Relaxed surfaces of TlLaSe2 (R-3m)

Miller indices refer to the conventional cell with roughly a = 4.4 Å, c = 23.1 Å. A slab's termination, or an adsorbate's site, needn't be the most stable one. Unless it was free, the lattice is the bulk crystal's, which may come from another functional.

A (0001) slab (4 La, 8 Se and 4 Tl atoms), relaxed in r2SCAN:
16
Lattice="4.4172 0 0 0 7.6508 0 0 0 30.9785" pbc="T T F"
Tl 0 0.146 8.216
Se 2.209 6.468 9.972
Se 0 2.481 10.099
La 0 5.085 11.579
La 2.209 1.287 11.73
Se 2.209 3.899 13.246
Se 0 7.575 13.318
Tl 2.209 6.346 15.439
Tl 0 2.58 15.539
Se 2.209 1.351 17.66
Se 0 5.027 17.732
La 0 7.639 19.248
La 2.209 3.841 19.399
Se 2.209 6.445 20.879
Se 0 2.458 21.006
Tl 2.209 1.129 22.762

A (0001) slab (2 La, 4 Se and 2 Tl atoms), relaxed in r2SCAN with the first 3 atoms held:
8
Lattice="4.4172 0 0 -2.2086 3.8254 0 0 0 28.7744" pbc="T T F"
Tl 0 0 13.285
Se 0 2.55 15.489
La 2.209 1.275 17.12
Se 0 0 8.244
La 0 2.55 9.617
Se 2.209 1.275 11.49
Se 0 0 18.949
Tl 0 2.55 20.721
